Relaxed crystal structures

KMg2RhSb3O11(OH) (P-1), relaxed in r2SCAN:
{"group": "P-1", "cell": {"a": 10.057, "b": 8.907, "c": 9.273, "alpha": 121.18, "beta": 89.9, "gamma": 127.69}, "sites": [["K", "2i", 0.0302, 0.0289, 0.2307], ["Mg", "2i", 0.5063, 0.3279, 0.1717], ["Rh", "2i", 0.5006, 0.333, 0.5001], ["Sb", "2i", 0.5075, 0.335, 0.8289], ["Mg", "2i", 0.1875, 0.7304, 0.3619], ["Sb", "2i", 0.1827, 0.7183, 0.6949], ["Sb", "2i", 0.1872, 0.7208, 0.0265], ["O", "2i", 0.3507, 0.421, 0.2084], ["O", "2i", 0.3585, 0.4222, 0.5421], ["O", "2i", 0.3556, 0.4224, 0.888], ["O", "2i", 0.6857, 0.2782, 0.1416], ["O", "2i", 0.66, 0.2403, 0.4484], ["O", "2i", 0.6658, 0.2573, 0.8037], ["O", "2i", 0.97, 0.3318, 0.167], ["O", "2i", 0.9822, 0.3414, 0.4926], ["O", "2i", 0.9794, 0.3412, 0.8454], ["O", "2i", 0.3558, 0.0909, 0.5551], ["O", "2i", 0.3493, 0.0806, 0.8674], ["O", "2i", 0.3407, 0.0727, 0.2015], ["H", "2i", 0.5397, 0.0583, 0.3592]]}

KMg2RhSb3O11(OH) (P-1), relaxed in r2SCAN:
{"group": "P-1", "cell": {"a": 10.855, "b": 8.537, "c": 9.253, "alpha": 122.77, "beta": 89.37, "gamma": 128.64}, "sites": [["K", "2i", 0.9787, 1.0084, 0.1829], ["Mg", "2i", 0.5256, 0.3414, 0.1705], ["Rh", "2i", 0.5401, 0.3621, 0.5166], ["Sb", "2i", 0.5314, 0.3499, 0.8381], ["Mg", "2i", 0.1924, 0.694, 0.3462], ["Sb", "2i", 0.1828, 0.6774, 0.6693], ["Sb", "2i", 0.1872, 0.6944, 0.0131], ["O", "2i", 0.3418, 0.3731, 0.1828], ["O", "2i", 0.3523, 0.3643, 0.524], ["O", "2i", 0.3574, 0.3799, 0.8657], ["O", "2i", 0.7352, 0.3826, 0.1914], ["O", "2i", 0.7434, 0.401, 0.5293], ["O", "2i", 0.7363, 0.3927, 0.8731], ["O", "2i", 0.9192, 0.2828, 0.144], ["O", "2i", 0.929, 0.287, 0.4692], ["O", "2i", 0.9334, 0.2905, 0.8204], ["O", "2i", 0.4145, 0.0965, 0.5497], ["O", "2i", 0.4009, 0.0785, 0.865], ["O", "2i", 0.404, 0.0855, 0.2101], ["H", "2i", 0.239, 0.1699, 0.4286]]}

CsMg2RhSb3O11(OH) (P-1), relaxed in r2SCAN:
{"group": "P-1", "cell": {"a": 10.689, "b": 8.723, "c": 9.26, "alpha": 122.07, "beta": 89.13, "gamma": 128.03}, "sites": [["Cs", "2i", 0.9934, -0.0027, 0.1863], ["Mg", "2i", 0.5042, 0.3145, 0.1568], ["Rh", "2i", 0.5274, 0.3441, 0.5075], ["Sb", "2i", 0.5222, 0.3398, 0.833], ["Mg", "2i", 0.1951, 0.7068, 0.3522], ["Sb", "2i", 0.1843, 0.6901, 0.675], ["Sb", "2i", 0.1869, 0.7012, 0.0164], ["O", "2i", 0.3478, 0.4012, 0.199], ["O", "2i", 0.368, 0.404, 0.5482], ["O", "2i", 0.3674, 0.4095, 0.8772], ["O", "2i", 0.7151, 0.3433, 0.1735], ["O", "2i", 0.7176, 0.3487, 0.5038], ["O", "2i", 0.7165, 0.3539, 0.8546], ["O", "2i", 0.9297, 0.2924, 0.1485], ["O", "2i", 0.9456, 0.3096, 0.4829], ["O", "2i", 0.9484, 0.3145, 0.8287], ["O", "2i", 0.3981, 0.0963, 0.5509], ["O", "2i", 0.3788, 0.0757, 0.8616], ["O", "2i", 0.38, 0.0756, 0.207], ["H", "2i", 0.2467, 0.2454, 0.4944]]}

CsMg2RhTa3O11(OH) (P-1), relaxed in r2SCAN:
{"group": "P-1", "cell": {"a": 10.637, "b": 8.731, "c": 9.164, "alpha": 121.37, "beta": 89.5, "gamma": 127.67}, "sites": [["Cs", "2i", 0.9819, 0.9857, 0.1869], ["Mg", "2i", 0.5028, 0.3058, 0.1491], ["Rh", "2i", 0.5229, 0.3412, 0.5076], ["Ta", "2i", 0.52, 0.3419, 0.8259], ["Mg", "2i", 0.1901, 0.7007, 0.347], ["Ta", "2i", 0.1874, 0.696, 0.6757], ["Ta", "2i", 0.188, 0.7127, 0.0238], ["O", "2i", 0.3465, 0.3966, 0.1961], ["O", "2i", 0.371, 0.4152, 0.552], ["O", "2i", 0.3744, 0.4198, 0.8789], ["O", "2i", 0.7078, 0.3271, 0.167], ["O", "2i", 0.7066, 0.3353, 0.4918], ["O", "2i", 0.7097, 0.3502, 0.858], ["O", "2i", 0.9352, 0.2985, 0.1471], ["O", "2i", 0.952, 0.3223, 0.4916], ["O", "2i", 0.9483, 0.3163, 0.8314], ["O", "2i", 0.3884, 0.087, 0.5498], ["O", "2i", 0.3644, 0.0691, 0.8531], ["O", "2i", 0.3757, 0.0729, 0.2122], ["H", "2i", 0.247, 0.2706, 0.5026]]}

Mg2RhSb3O10(OH)2 (P-1), relaxed in PBEsol:
{"group": "P-1", "cell": {"a": 11.24, "b": 8.325, "c": 9.277, "alpha": 122.94, "beta": 90.63, "gamma": 128.94}, "sites": [["Mg", "2i", 0.548, 0.359, 0.1772], ["Rh", "2i", 0.8227, 0.3363, 0.3334], ["Sb", "2i", 0.5406, 0.3571, 0.8506], ["Mg", "2i", 0.1701, 0.6447, 0.3244], ["Sb", "2i", 0.4417, 0.6365, 0.4776], ["Sb", "2i", 0.1795, 0.6645, -0.0059], ["O", "2i", 0.3573, 0.3706, 0.1855], ["O", "2i", 0.347, 0.3331, 0.4913], ["O", "2i", 0.3494, 0.3422, 0.8461], ["O", "2i", 0.758, 0.4312, 0.2141], ["O", "2i", 0.7644, 0.4488, 0.5558], ["O", "2i", 0.7503, 0.4277, 0.8873], ["O", "2i", 0.8972, 0.2626, 0.1338], ["O", "2i", 0.9077, 0.2648, 0.4655], ["O", "2i", 0.9052, 0.2582, 0.8099], ["O", "2i", 0.4157, 0.0776, 0.5426], ["O", "2i", 0.4254, 0.0804, 0.8723], ["O", "2i", 0.4219, 0.1013, 0.2265], ["H", "2i", 0.23, 0.1142, 0.3706], ["H", "2i", 1.1328, -0.0821, 0.6398]]}

Cs2Mg2RhSb3O12 (P-4), relaxed in PBEsol:
{"group": "P-4", "cell": {"a": 10.233, "c": 6.151}, "sites": [["Cs", "4h", 0.3252, 0.3386, 0.8363], ["Mg", "4h", 0.2239, 0.9959, 0.1235], ["Sb", "4h", 0.2307, 0.9901, 0.6241], ["Rh", "2g", 0, 0.5, 0.6263], ["Sb", "2g", 0, 0.5, 0.1167], ["O", "4h", 0.4191, 0.1029, 0.1207], ["O", "4h", 0.4133, 0.0969, 0.6248], ["O", "4h", 0.3266, 0.9088, 0.3786], ["O", "4h", 0.3323, 0.8935, 0.8642], ["O", "4h", 0.1499, 0.0975, 0.3813], ["O", "4h", 0.158, 0.0928, 0.8586]]}

Cs2Mg2RhSb3O12 (P-4), relaxed in r2SCAN:
{"group": "P-4", "cell": {"a": 10.211, "c": 6.143}, "sites": [["Cs", "4h", 0.3286, 0.3441, 0.8295], ["Mg", "4h", 0.2229, 0.9952, 0.1235], ["Sb", "4h", 0.2306, 0.9897, 0.6237], ["Rh", "2g", 0, 0.5, 0.6281], ["Sb", "2g", 0, 0.5, 0.1185], ["O", "4h", 0.4187, 0.1029, 0.1161], ["O", "4h", 0.4113, 0.0967, 0.6281], ["O", "4h", 0.3244, 0.9086, 0.3791], ["O", "4h", 0.3334, 0.8937, 0.8616], ["O", "4h", 0.1497, 0.0973, 0.3831], ["O", "4h", 0.1568, 0.0903, 0.8578]]}

CsMgMnSbO6 (P-1), relaxed in PBEsol:
{"group": "P-1", "cell": {"a": 10.025, "b": 10.452, "c": 5.981, "alpha": 106.49, "beta": 90.47, "gamma": 89.6}, "sites": [["Cs", "2i", 0.3348, 0.3318, 0.4146], ["Cs", "2i", 0.6668, 0.3369, 0.1412], ["Mg", "2i", 0.2291, 0.9926, 1.0001], ["Mg", "2i", 0.0054, 0.2304, 0.3612], ["Mn", "2i", 0.5018, -0.0027, 0.24], ["Mn", "2i", -0.0038, 0.4999, 0.7414], ["Sb", "2i", 0.2373, 0.9907, 0.4903], ["Sb", "2i", 0.0087, 0.2367, 0.8684], ["O", "2i", 0.4307, 0.0981, 0.0507], ["O", "2i", 0.417, 0.0955, 0.5477], ["O", "2i", 0.3434, 0.8992, 0.206], ["O", "2i", 0.3353, 0.9032, 0.6985], ["O", "2i", 0.1606, 0.0995, 0.3105], ["O", "2i", 0.1511, 0.0964, 0.791], ["O", "2i", 0.9016, 0.432, 0.4608], ["O", "2i", 0.9045, 0.4182, 0.9581], ["O", "2i", 0.0946, 0.3376, 0.6725], ["O", "2i", 0.1022, 0.3388, 0.1627], ["O", "2i", 0.9022, 0.1606, 0.0647], ["O", "2i", 0.8979, 0.1554, 0.5802]]}

Cs2Mg2RhSb3O12 (P-1), relaxed in r2SCAN:
{"group": "P-1", "cell": {"a": 10.167, "b": 10.665, "c": 6.156, "alpha": 107.13, "beta": 90.64, "gamma": 88.48}, "sites": [["Cs", "2i", 0.333, 0.3296, 0.2315], ["Cs", "2i", 0.6628, 0.3382, 0.9382], ["Mg", "2i", 0.2252, 0.9889, 0.2382], ["Mg", "2i", 0.0041, 0.2259, 0.1121], ["Rh", "1d", 0.5, 0, 0], ["Rh", "1g", 0, 0.5, 0.5], ["Sb", "1f", 0.5, 0, 0.5], ["Sb", "1c", 0, 0.5, 0], ["Sb", "2i", 0.2297, 0.9875, 0.7485], ["Sb", "2i", 0.0091, 0.2286, 0.6197], ["O", "2i", 0.4115, 0.092, 0.3055], ["O", "2i", 0.4069, 0.0999, 0.7988], ["O", "2i", 0.3314, 0.8947, 0.9324], ["O", "2i", 0.3327, 0.8972, 0.4599], ["O", "2i", 0.1536, 0.0916, 0.031], ["O", "2i", 0.1495, 0.09, 0.5522], ["O", "2i", 0.9039, 0.4181, 0.1971], ["O", "2i", 0.8983, 0.4139, 0.7063], ["O", "2i", 0.0918, 0.3201, 0.4252], ["O", "2i", 0.1065, 0.3318, 0.9057], ["O", "2i", 0.9028, 0.1628, 0.8153], ["O", "2i", 0.9054, 0.1483, 0.334]]}

Cs2Mg2PtTiSb2O12 (P-1), relaxed in r2SCAN:
{"group": "P-1", "cell": {"a": 10.142, "b": 10.622, "c": 6.108, "alpha": 107.16, "beta": 90.96, "gamma": 89.32}, "sites": [["Cs", "2i", 0.3364, 0.3297, 0.224], ["Cs", "2i", 0.6653, 0.3372, 0.9249], ["Mg", "2i", 0.2274, 0.9914, 0.2414], ["Mg", "2i", 0.0058, 0.2271, 0.1095], ["Pt", "1d", 0.5, 0, 0], ["Pt", "1g", 0, 0.5, 0.5], ["Ti", "1f", 0.5, 0, 0.5], ["Ti", "1c", 0, 0.5, 0], ["Sb", "2i", 0.2298, 0.9896, 0.7439], ["Sb", "2i", 0.0097, 0.2309, 0.6245], ["O", "2i", 0.4156, 0.0919, 0.3057], ["O", "2i", 0.4091, 0.1003, 0.8008], ["O", "2i", 0.3317, 0.8956, 0.933], ["O", "2i", 0.3317, 0.9027, 0.4632], ["O", "2i", 0.1561, 0.0927, 0.0301], ["O", "2i", 0.1511, 0.0951, 0.5514], ["O", "2i", 0.9055, 0.4171, 0.1953], ["O", "2i", 0.8996, 0.4112, 0.7011], ["O", "2i", 0.0938, 0.3248, 0.4264], ["O", "2i", 0.1037, 0.3361, 0.9082], ["O", "2i", 0.9025, 0.1609, 0.8152], ["O", "2i", 0.9085, 0.1469, 0.3327]]}

Cs2Mg2CoSb3O12 (P-1), relaxed in r2SCAN:
{"group": "P-1", "cell": {"a": 10.097, "b": 10.552, "c": 6.046, "alpha": 106.62, "beta": 91.09, "gamma": 88.94}, "sites": [["Cs", "2i", 0.3366, 0.335, 0.2454], ["Cs", "2i", 0.6622, 0.3396, 0.941], ["Mg", "2i", 0.2271, 0.989, 0.2399], ["Mg", "2i", 0.0054, 0.2288, 0.1131], ["Co", "1d", 0.5, 0, 0], ["Co", "1g", 0, 0.5, 0.5], ["Sb", "1f", 0.5, 0, 0.5], ["Sb", "1c", 0, 0.5, 0], ["Sb", "2i", 0.2326, 0.9907, 0.7542], ["Sb", "2i", 0.0088, 0.2319, 0.6167], ["O", "2i", 0.4178, 0.0916, 0.2926], ["O", "2i", 0.4126, 0.1013, 0.8078], ["O", "2i", 0.3396, 0.8985, 0.9383], ["O", "2i", 0.3311, 0.8988, 0.4612], ["O", "2i", 0.1548, 0.0939, 0.0361], ["O", "2i", 0.1521, 0.0947, 0.5533], ["O", "2i", 0.9046, 0.4218, 0.2098], ["O", "2i", 0.898, 0.4167, 0.6976], ["O", "2i", 0.091, 0.331, 0.4285], ["O", "2i", 0.1069, 0.3331, 0.9094], ["O", "2i", 0.9018, 0.1646, 0.8148], ["O", "2i", 0.9049, 0.1474, 0.3284]]}

Cs2Mg2PtTiSb2O12 (P312), relaxed in r2SCAN:
{"group": "P312", "cell": {"a": 5.284, "c": 14.297}, "sites": [["Cs", "2g", 0, 0, 0.2508], ["Mg", "1a", 0, 0, 0], ["Mg", "1b", 0, 0, 0.5], ["Pt", "1c", "1/3", "2/3", 0], ["Sb", "1e", "2/3", "1/3", 0], ["Sb", "1d", "1/3", "2/3", 0.5], ["Ti", "1f", "2/3", "1/3", 0.5], ["O", "6l", 0.3446, 0.0025, 0.072], ["O", "6l", 0.3503, 0.0009, 0.4294]]}

Cs2Mg2PtTiSb2O12 (P21/m), no spin, relaxed in r2SCAN:
{"group": "P2_1/m", "cell": {"a": 6.119, "b": 14.224, "c": 8.105, "beta": 100.52}, "sites": [["Cs", "2e", 0.3266, 0.25, 0.3393], ["Cs", "2e", 0.9041, 0.25, 0.8105], ["Pt", "2a", 0, 0, 0], ["Ti", "2b", 0.5, 0, 0], ["Mg", "4f", 0.3384, -0.0039, 0.3336], ["Sb", "4f", 0.8268, 0.0005, 0.3366], ["O", "4f", 0.045, 0.067, 0.223], ["O", "4f", 0.5643, 0.0706, 0.2152], ["O", "4f", 0.3766, 0.0716, 0.5591], ["O", "4f", 0.9013, 0.0759, 0.5501], ["O", "4f", 0.715, 0.068, 0.8987], ["O", "4f", 0.2202, 0.073, 0.8883]]}

Cs2Mg2PtTiSb2O12 (P2), relaxed in r2SCAN:
{"group": "P2", "cell": {"a": 10.026, "b": 9.195, "c": 10.094, "beta": 93.75}, "sites": [["Cs", "2e", 0.3518, 0.22, 0.3311], ["Cs", "2e", 0.6451, 0.6352, 0.346], ["Cs", "2e", 0.3284, 0.0348, 0.6631], ["Mg", "2e", 1.0131, 0.1904, 0.2259], ["Pt", "2e", 1.0202, 0.5248, 0.2356], ["Sb", "2e", 1.022, 0.8582, 0.2338], ["Mg", "1b", 0, 0.6921, 0.5], ["Pt", "1b", 0, 1.0247, 0.5], ["Sb", "1b", 0, 0.3595, 0.5], ["Mg", "2e", 0.2267, 0.6965, 0.002], ["Ti", "2e", 0.2298, 1.0262, -0.0027], ["Sb", "2e", 0.2291, 0.3629, -0.0079], ["Mg", "1c", 0.5, 0.196, 0], ["Ti", "1c", 0.5, 0.5293, 0], ["Sb", "1c", 0.5, 0.8603, 0], ["O", "2e", 0.1101, 0.0218, 0.3395], ["O", "2e", 0.1115, 0.3631, 0.3424], ["O", "2e", 0.1147, 0.6911, 0.3327], ["O", "2e", 0.9032, 0.194, 0.4074], ["O", "2e", 0.9052, 0.5192, 0.395], ["O", "2e", 0.9067, 0.8609, 0.396], ["O", "2e", 0.1647, 0.1924, 0.0972], ["O", "2e", 0.1548, 0.5231, 0.0956], ["O", "2e", 0.1568, 0.8762, 0.1019], ["O", "2e", 0.3227, 0.5222, 0.9019], ["O", "2e", 0.3229, 0.8666, 0.9012], ["O", "2e", 0.3124, 0.1939, 0.9025], ["O", "2e", 0.4336, 0.6933, 0.1042], ["O", "2e", 0.4145, 0.0203, 0.0999], ["O", "2e", 0.4102, 0.3703, 0.0974], ["O", "2e", 0.0763, 0.6955, 0.8534], ["O", "2e", 0.0915, 0.0139, 0.8544], ["O", "2e", 0.0805, 0.3578, 0.8564]]}
